Relaxed crystal structures

Cu2HgAlS4 (I-42m), relaxed in r2SCAN+rVV10:
{"group": "I-42m", "cell": {"a": 5.429, "c": 10.608}, "sites": [["Cu", "4d", 0, 0.5, 0.25], ["Hg", "2a", 0, 0, 0], ["Al", "2b", 0, 0, 0.5], ["S", "8i", 0.2284, 0.2284, 0.3653]]}
